Relaxed surfaces of Ga2MoO6 (Pbcn)

Miller indices refer to the conventional cell with roughly a = 4.5 Å, b = 16.6 Å, c = 4.9 Å. A slab's termination, or an adsorbate's site, needn't be the most stable one. Unless it was free, the lattice is the bulk crystal's, which may come from another functional.

A (010) slab (8 Ga, 4 Mo and 24 O atoms), relaxed in r2SCAN:
36
Lattice="4.5143 0 0 0 4.8847 0 0 0 29.8767" pbc="T T F"
O 3.398 2.678 7.265
O 1.117 4.649 7.265
Ga 2.257 1.221 7.847
Mo 0 3.664 8.355
O 3.455 0.258 8.776
O 1.059 2.185 8.776
O 3.508 2.784 9.945
O 1.006 4.543 9.945
Ga 0 1.221 10.465
Ga 2.257 3.664 11.084
O 3.258 0.349 11.571
O 1.256 2.093 11.571
O 3.302 2.767 12.834
O 1.212 4.561 12.834
Mo 2.257 1.221 13.067
Ga 0 3.664 14.016
O 3.454 0.445 14.28
O 1.06 1.997 14.28
O 3.454 2.888 15.597
O 1.06 4.439 15.597
Ga 0 1.221 15.86
Mo 2.257 3.664 16.81
O 3.302 0.324 17.043
O 1.212 2.118 17.043
O 3.258 2.791 18.306
O 1.256 4.536 18.306
Ga 2.257 1.221 18.793
Ga 0 3.664 19.412
O 3.508 0.342 19.931
O 1.006 2.101 19.931
O 3.455 2.7 21.101
O 1.059 4.627 21.101
Mo 0 1.221 21.521
Ga 2.257 3.664 22.029
O 3.398 0.236 22.612
O 1.117 2.207 22.612

A (130) slab (24 Ga, 12 Mo and 72 O atoms), relaxed in r2SCAN:
108
Lattice="4.8847 0 0 0 21.4396 0 0 0 24.3182" pbc="T T F"
O 0.636 2.057 6.427
O 1.806 12.777 6.427
O 0.738 7.814 6.852
O 1.704 18.533 6.852
O 1.713 4.631 6.98
O 0.729 15.351 6.98
Mo 1.402 2.955 7.617
Ga 1.068 6.244 7.595
Mo 1.041 13.675 7.617
Ga 1.375 16.964 7.595
Ga 1.332 9.104 7.911
Ga 1.11 19.824 7.911
O 2.883 2.073 8.059
O 3.065 9.255 8.073
O 4.444 12.792 8.059
O 4.262 19.975 8.073
O 4.296 5.533 8.174
O 3.031 16.253 8.174
O 0.374 2.999 9.132
O 2.068 13.719 9.132
O 2.037 6.555 9.206
O 0.452 10.121 9.178
O 0.405 17.275 9.206
O 1.991 20.841 9.178
Ga 3.622 2.185 9.831
Mo 3.642 5.73 9.822
Ga 3.708 9.228 9.771
Ga 3.705 12.905 9.831
Mo 3.685 16.45 9.822
Ga 3.619 19.947 9.771
O 2.784 4.021 9.968
O 4.527 7.513 9.984
O 4.543 14.741 9.968
O 2.8 18.233 9.984
O 4.535 0.519 10.052
O 2.792 11.239 10.052
O 1.985 1.661 10.775
O 0.266 5.198 10.804
O 2.068 8.9 10.812
O 0.458 12.381 10.775
O 2.177 15.918 10.804
O 0.374 19.62 10.812
Mo 1.274 10.681 10.941
Mo 1.168 21.401 10.941
Ga 1.218 3.558 11.052
Ga 1.2 7.191 11.072
Ga 1.225 14.278 11.052
Ga 1.242 17.911 11.072
O 4.417 2.71 11.65
O 2.77 6.25 11.58
O 4.527 9.886 11.577
O 2.91 13.43 11.65
O 4.557 16.97 11.58
O 2.8 20.606 11.577
O 0.467 0.141 12.668
O 2.085 3.686 12.741
O 0.327 7.321 12.738
O 1.975 10.861 12.668
O 0.357 14.405 12.741
O 2.115 18.041 12.738
Ga 3.642 6.38 13.246
Ga 3.685 17.1 13.246
Ga 3.66 10.013 13.266
Ga 3.667 20.733 13.266
Mo 3.717 2.89 13.377
Mo 3.61 13.61 13.377
O 2.9 1.19 13.543
O 4.51 4.671 13.506
O 2.708 8.373 13.514
O 4.427 11.91 13.543
O 2.817 15.391 13.506
O 4.619 19.093 13.514
O 0.349 2.332 14.266
O 2.085 6.058 14.334
O 2.093 13.052 14.266
O 0.357 16.778 14.334
O 0.342 9.551 14.35
O 2.101 20.27 14.35
Ga 1.263 0.666 14.487
Ga 1.266 4.344 14.547
Mo 1.2 7.841 14.496
Ga 1.18 11.386 14.487
Ga 1.176 15.064 14.547
Mo 1.243 18.561 14.496
O 2.894 3.451 15.14
O 4.48 7.016 15.112
O 4.433 14.17 15.14
O 2.847 17.736 15.112
O 2.817 10.572 15.186
O 4.51 21.292 15.186
O 1.854 8.039 16.144
O 0.589 18.758 16.144
O 0.623 4.316 16.245
O 1.819 15.036 16.245
O 2.002 0.779 16.259
O 0.441 11.499 16.259
Ga 3.775 4.467 16.407
Ga 3.552 15.187 16.407
Ga 3.51 7.327 16.723
Mo 3.844 10.616 16.701
Ga 3.817 18.047 16.723
Mo 3.483 21.336 16.701
O 4.155 8.94 17.338
O 3.172 19.66 17.338
O 3.18 5.758 17.466
O 4.147 16.477 17.466
O 4.248 0.795 17.892
O 3.079 11.514 17.892

A (111) slab (32 Ga, 16 Mo and 96 O atoms), relaxed in r2SCAN:
144
Lattice="6.6512 0 0 3.0639 16.9482 0 0 0 27.5985" pbc="T T F"
O 6.561 7.1 6.516
O 2.711 7.644 7.057
O 0.395 0.051 7.357
O 3.227 14.444 7.383
O 7.329 14.678 7.409
O 5.242 9.7 7.608
Mo 7.767 7.023 7.69
Mo 8.762 15.755 7.852
O 1.455 5.269 7.978
Ga 3.873 8.668 7.998
O 3.986 0.202 8.052
Ga 5.187 16.796 8.079
O 5.433 12.64 8.302
O 6.828 3.079 8.6
O 2.502 9.854 8.552
O 3.954 3.023 8.69
Ga 7.121 13.358 8.748
Ga 5.339 10.892 8.927
O 8.83 12.566 8.921
Ga 3.869 13.494 8.928
Ga 2.752 4.472 9.008
Ga 5.398 4.142 9.126
O 4.256 5.574 9.131
O 5.053 15.258 9.108
O 7.167 7.794 9.175
O 1.983 1.208 9.42
Ga 3.949 1.38 9.632
O 8.905 15.489 9.568
O 4.246 8.107 9.768
O 6.98 10.946 9.769
Mo 2.084 10.747 10.029
O 5.834 1.03 10.131
Mo 0.601 2.237 10.195
O 4.024 11.112 10.223
O 1.966 3.712 10.446
O 6.826 13.864 10.506
O 2.246 6.499 10.66
O 5.976 3.658 10.804
O 4.162 13.746 10.804
O 6.77 16.539 10.8
Mo 3.997 6.856 11.005
Mo 5.419 15.274 11.017
Ga 7.356 7.615 11.133
O 5.86 6.414 11.202
O 1.984 9.265 11.186
Ga 8.661 16.286 11.34
O 4.053 16.379 11.515
O 3.852 2.084 11.573
O 8.782 11.969 11.597
O 6.132 9.044 11.82
O 3.927 5.051 11.924
O 1.023 2.098 11.984
Ga 4.001 12.239 11.996
Ga 2.375 4.059 12.237
Ga 7.345 13.083 12.166
O 5.866 11.826 12.265
Ga 5.759 4.697 12.364
O 8.603 14.761 12.411
O 3.776 7.71 12.617
O 0.92 5.002 12.747
O 5.905 14.667 12.682
O 5.6 0.561 12.823
O 3.913 10.431 12.997
O 7.866 7.569 13.088
Ga 2.432 9.208 13.1
Ga 0.854 0.671 13.231
Mo 5.784 10.06 13.213
Mo 4.179 1.794 13.308
O 2.812 0.44 13.484
O 5.497 3.196 13.55
O 7.635 10.307 13.647
O 2.88 3.155 13.834
O 3.771 13.144 13.765
O 5.667 5.992 13.952
O 7.806 13.104 14.048
O 3.839 15.86 14.114
Mo 9.124 14.506 14.291
Mo 7.519 6.24 14.386
Ga 5.797 15.629 14.368
Ga 4.219 7.091 14.498
O 5.437 8.731 14.51
O 2.738 5.869 14.602
O 7.703 15.739 14.776
O 0.747 1.633 14.917
O 5.731 11.297 14.851
O 2.876 8.589 14.982
O 4.699 1.539 15.188
Ga 7.544 11.602 15.235
O 7.436 4.473 15.334
Ga 5.958 3.217 15.433
Ga 4.276 12.241 15.362
Ga 2.65 4.061 15.603
O 5.628 14.201 15.615
O 2.724 11.249 15.674
O 7.17 7.256 15.779
O 4.52 4.331 16.001
O 2.799 14.215 16.025
O 5.662 16.869 16.083
Ga 4.641 0.014 16.258
O 4.668 7.035 16.412
O 7.443 9.885 16.397
Ga 5.947 8.685 16.465
Mo 1.232 1.026 16.581
Mo 2.655 9.444 16.594
O 2.489 2.554 16.794
O 7.326 12.642 16.794
O 9.596 16.709 16.799
O 4.405 9.801 16.939
O 6.477 2.435 17.092
O 4.685 12.588 17.152
O 2.627 5.187 17.375
Mo 6.05 14.063 17.403
O 7.469 15.27 17.468
Mo 4.567 5.553 17.57
O 6.323 5.354 17.829
O 2.405 8.193 17.83
O 4.398 0.811 18.031
Ga 2.702 14.92 17.966
O 4.668 15.091 18.178
O 6.136 8.506 18.423
O 1.598 1.042 18.49
O 2.395 10.726 18.468
Ga 7.905 12.157 18.472
Ga 3.899 11.828 18.59
Ga 2.782 2.806 18.671
O 4.473 3.734 18.678
Ga 1.312 5.408 18.671
Ga 6.182 2.942 18.851
O 2.697 13.276 18.909
O 4.149 6.445 19.046
O 6.474 13.221 18.999
O 1.218 3.66 19.297
O 9.316 16.098 19.547
Ga 4.528 16.452 19.519
Ga 2.778 7.631 19.6
O 5.196 11.03 19.621
Mo 4.54 0.545 19.747
Mo 5.536 9.277 19.909
O 1.409 6.6 19.991
O 5.974 1.622 20.189
O 3.424 1.855 20.215
O 6.257 16.249 20.242
O 3.94 8.656 20.542
O 6.741 9.2 21.083

A (131) slab (32 Ga, 16 Mo and 96 O atoms), relaxed in r2SCAN with the first 66 atoms held:
144
Lattice="6.6512 0 0 2.5405 19.3693 0 0 0 27.4252" pbc="T T F"
O 7.205 5.549 11.375
O 6.717 18.523 11.413
O 3.686 11.964 11.459
O 5.077 3.731 11.612
O 4.648 16.575 11.601
O 1.588 10.164 11.668
Mo 5.493 0.51 12.033
Ga 7.025 3.761 12.047
Mo 3.437 10.195 12.033
Ga 4.969 13.445 12.047
Ga 1.905 7.068 12.094
Ga 6.501 16.753 12.094
O 2.321 3.363 12.226
O 5.287 9.858 12.179
O 8.355 16.234 12.171
O 6.87 1.744 12.354
O 3.377 8.242 12.41
O 6.445 14.619 12.402
Ga 2.167 1.346 12.534
Mo 3.699 4.597 12.547
Ga 5.231 7.723 12.486
Ga 6.763 11.031 12.534
Mo 8.295 14.282 12.547
Ga 3.176 17.408 12.486
O 3.493 14.313 12.913
O 4.115 1.376 12.969
O 7.084 7.901 12.98
O 8.046 12.512 13.122
O 5.016 5.953 13.167
O 4.527 18.928 13.206
O 2.382 5.785 13.449
O 8.476 18.76 13.485
O 5.48 12.249 13.561
O 6.844 4.014 13.94
O 3.189 10.525 13.864
O 6.286 16.989 13.976
O 4.141 3.846 14.219
O 7.273 10.262 14.304
O 3.653 16.821 14.258
O 8.235 14.873 14.446
O 2.013 2.029 14.456
O 5.175 8.461 14.512
Ga 3.961 2.058 14.891
Ga 5.493 5.366 14.939
Mo 7.025 8.492 14.878
Ga 1.905 11.743 14.891
Ga 3.437 15.051 14.939
Mo 4.969 18.177 14.878
O 2.223 8.155 15.023
O 5.291 14.532 15.016
O 5.909 1.661 15.071
O 3.806 0.041 15.199
O 3.381 12.916 15.247
Ga 2.167 6.021 15.331
O 6.965 6.54 15.254
Ga 6.763 15.706 15.331
Mo 0.635 2.895 15.392
Ga 3.699 9.329 15.379
Mo 5.231 12.58 15.392
Ga 8.295 19.013 15.379
O 4.021 6.199 15.825
O 7.081 12.611 15.758
O 3.592 19.043 15.814
O 1.952 4.251 16.012
O 4.982 10.81 15.966
O 8.114 17.225 16.051
O 6.773 11.625 7.091
O 1.38 2.874 7.349
O 4.985 15.446 7.915
O 3.064 0.922 8.311
O 6.166 7.523 8.426
O 0.36 0.575 8.509
O 7.268 13.819 8.54
Mo 1.616 1.944 8.725
O 1.643 5.653 8.744
Mo 6.589 12.104 8.679
O 4.76 12.205 8.69
O 3.43 3.316 9.239
O 5.3 5.132 9.215
O 1.849 11.514 9.23
O 2.766 16.449 9.218
O 4.871 17.899 9.223
O 6.523 10.077 9.281
Ga 3.323 5.115 9.368
Ga 3.094 18.356 9.39
Ga 8.077 15.195 9.472
Mo 4.821 15.906 9.522
Mo 6.789 6.289 9.566
Ga 5.207 8.873 9.567
Ga 3.279 12.558 9.741
Ga 5.193 3.029 9.801
Ga 1.609 9.614 9.816
O 0.414 3.047 9.941
Ga 5.932 19.334 9.916
O 3.558 9.599 9.992
O 6.615 16.12 10.038
O 4.402 14.259 10.236
O 5.013 1.174 10.322
O 1.399 7.771 10.307
O 2.198 1.102 10.707
O 5.419 7.444 10.684
O 2.023 13.936 10.72
O 3.253 5.742 11.106
O 6.248 12.25 11.1
O 2.657 18.642 11.137
O 6.012 4.132 16.288
O 2.421 10.524 16.325
O 5.415 17.032 16.32
O 3.93 2.303 16.718
O 6.645 8.838 16.705
O 3.249 15.33 16.742
O 1.115 2.23 17.103
O 7.269 15.003 17.118
O 4.266 8.515 17.189
O 2.053 6.654 17.388
O 5.111 13.175 17.433
O 5.714 0.358 17.485
Ga 2.736 3.44 17.51
Ga 0.934 0.376 17.624
Ga 7.06 13.16 17.609
Ga 5.39 10.216 17.684
Mo 3.847 6.868 17.904
Ga 3.462 13.901 17.858
Mo 8.53 16.485 17.86
Ga 5.574 4.418 18.035
Ga 7.243 7.579 17.953
O 2.145 12.697 18.144
Ga 5.345 17.659 18.057
O 2.698 0.088 18.186
O 3.797 4.875 18.202
O 5.902 6.325 18.207
O 6.819 11.26 18.195
O 3.368 17.642 18.211
Mo 4.512 1.46 18.701
O 3.908 10.569 18.735
Mo 2.079 10.67 18.746
O 7.025 17.121 18.681
O 5.767 2.83 18.916
O 1.4 8.955 18.886
O 2.503 15.251 18.999
O 3.064 2.483 19.114
O 3.683 7.328 19.51
O 4.747 0.53 20.076
O 1.895 11.149 20.335

A (010) slab (16 Ga, 8 Mo and 48 O atoms), relaxed in r2SCAN with the first 42 atoms held:
72
Lattice="4.5143 0 0 0 4.8847 0 0 0 46.4974" pbc="T T F"
Ga 0 3.664 14.028
O 3.455 0.453 14.276
O 1.059 1.99 14.276
O 3.455 2.895 15.6
O 1.059 4.432 15.6
Ga 0 1.221 15.849
Mo 2.257 3.664 16.824
O 3.294 0.339 17.038
O 1.22 2.103 17.038
O 3.271 2.808 18.306
O 1.243 4.519 18.306
Ga 2.257 1.221 18.712
Ga 0 3.664 19.475
O 3.5 0.366 19.881
O 1.014 2.077 19.881
O 3.478 2.782 21.149
O 1.037 4.545 21.149
Mo 0 1.221 21.363
Ga 2.257 3.664 22.338
O 3.316 0.453 22.587
O 1.198 1.99 22.587
O 3.316 2.895 23.911
O 1.198 4.432 23.911
Ga 2.257 1.221 24.159
Mo 0 3.664 25.134
O 3.478 0.339 25.349
O 1.037 2.103 25.349
O 3.5 2.808 26.616
O 1.014 4.519 26.616
Ga 0 1.221 27.022
Ga 2.257 3.664 27.786
O 3.271 0.366 28.192
O 1.243 2.077 28.192
O 3.294 2.782 29.459
O 1.22 4.545 29.459
Mo 2.257 1.221 29.673
Ga 0 3.664 30.648
O 3.455 0.453 30.897
O 1.059 1.99 30.897
O 3.455 2.895 32.221
O 1.059 4.432 32.221
Ga 0 1.221 32.47
O 3.396 2.678 7.265
O 1.118 4.649 7.265
Ga 2.257 1.221 7.849
Mo 0 3.664 8.355
O 3.457 0.26 8.776
O 1.058 2.183 8.776
O 3.507 2.785 9.945
O 1.007 4.542 9.945
Ga 0 1.221 10.461
Ga 2.257 3.664 11.087
O 3.258 0.35 11.568
O 1.256 2.093 11.568
O 3.301 2.769 12.837
O 1.213 4.558 12.837
Mo 2.257 1.221 13.061
Mo 2.257 3.664 33.437
O 3.301 0.327 33.661
O 1.213 2.115 33.661
O 3.258 2.792 34.929
O 1.256 4.535 34.929
Ga 2.257 1.221 35.411
Ga 0 3.664 36.037
O 3.507 0.343 36.553
O 1.007 2.099 36.553
O 3.457 2.702 37.722
O 1.058 4.625 37.722
Mo 0 1.221 38.142
Ga 2.257 3.664 38.648
O 3.396 0.236 39.233
O 1.118 2.207 39.233
